Tetragonal Fr5CuO2Se from first principles

Fr5CuO2Se was built from Fr5CuO2Po (P4/mmm; itself a constructed crystal) by replacing Po by Se.

How was it computed?
Our DFT code relaxed the cell in r2SCAN, with our DFT code's soft PAW datasets, plane waves to 600 eV, Gaussian smearing of 0.02 eV. That geometry also served for the hybrid HSE06 (VASP) and the hybrid N12-SX (VASP). A copy was also relaxed with PBEsol (our DFT code).

Computing times, on virtual CPUs of a shared Intel Xeon server
Method | k-points | One run
r2SCAN (our DFT code) | 4×4×3 | 2.6 min on 1 CPU
PBEsol (our DFT code) | 4×4×3 | 1.8 min on 1 CPU
r2SCAN+D3(BJ)-ATM (our DFT code) | 4×4×3 | 78 s on 1 CPU
N12-SX (VASP) | 2×2×2 | not given
HSE06 (VASP) | 2×2×2 | not given
One run is the wall time to compute the 9-atom cell from scratch, at fixed geometry with those k-points, plus any analysis of its bands, orbitals and charges, which differs between methods.

N12-SX is a screened hybrid of the Minnesota family, on a nonseparable gradient form that was fitted to molecules and solids.

Where are the atoms?
{"space_group": "P4/mmm (No. 123)", "abc_angstrom": [6.032, 6.032, 9.578], "angles": [90, 90, 90], "sites": [["O", "2g", 0, 0, 0.3135], ["Cu", "1b", 0, 0, 0.5], ["Se", "1c", 0.5, 0.5, 0], ["Fr", "1a", 0, 0, 0], ["Fr", "4i", 0, 0.5, 0.2671]]}

What does the calculation predict?
Band gap (eV): r2SCAN gives 0.57, HSE06 gives 1.51, PBEsol gives 0.31, N12-SX gives 1.56
Formation energy (eV/atom): r2SCAN gives −1.106, PBEsol gives −0.966
Volume per atom (Å³): r2SCAN gives 38.72, PBEsol gives 37.02
Bulk modulus (GPa): PBEsol gives 21
Harmonic-mean electron mass (m_e): r2SCAN gives 0.418, PBEsol gives 0.368
Shear modulus (GPa): PBEsol gives 7
Debye temperature from elasticity (K): PBEsol gives 104
Highest TO phonon at Γ (cm⁻¹): r2SCAN gives 612, PBEsol gives 610

In r2SCAN the gap is nearly direct; the valence edge is mainly O p and Cu d; the conduction edge is mainly Fr s. The machine-learned potential PET-MAD-S 1.6+D3(BJ) has no result, as it shrinks the cell's volume by over 3%, and such a cell with this element isn't given.

What is known of its stability?
At 0 K, r2SCAN finds no imaginary vibration at the zone centre.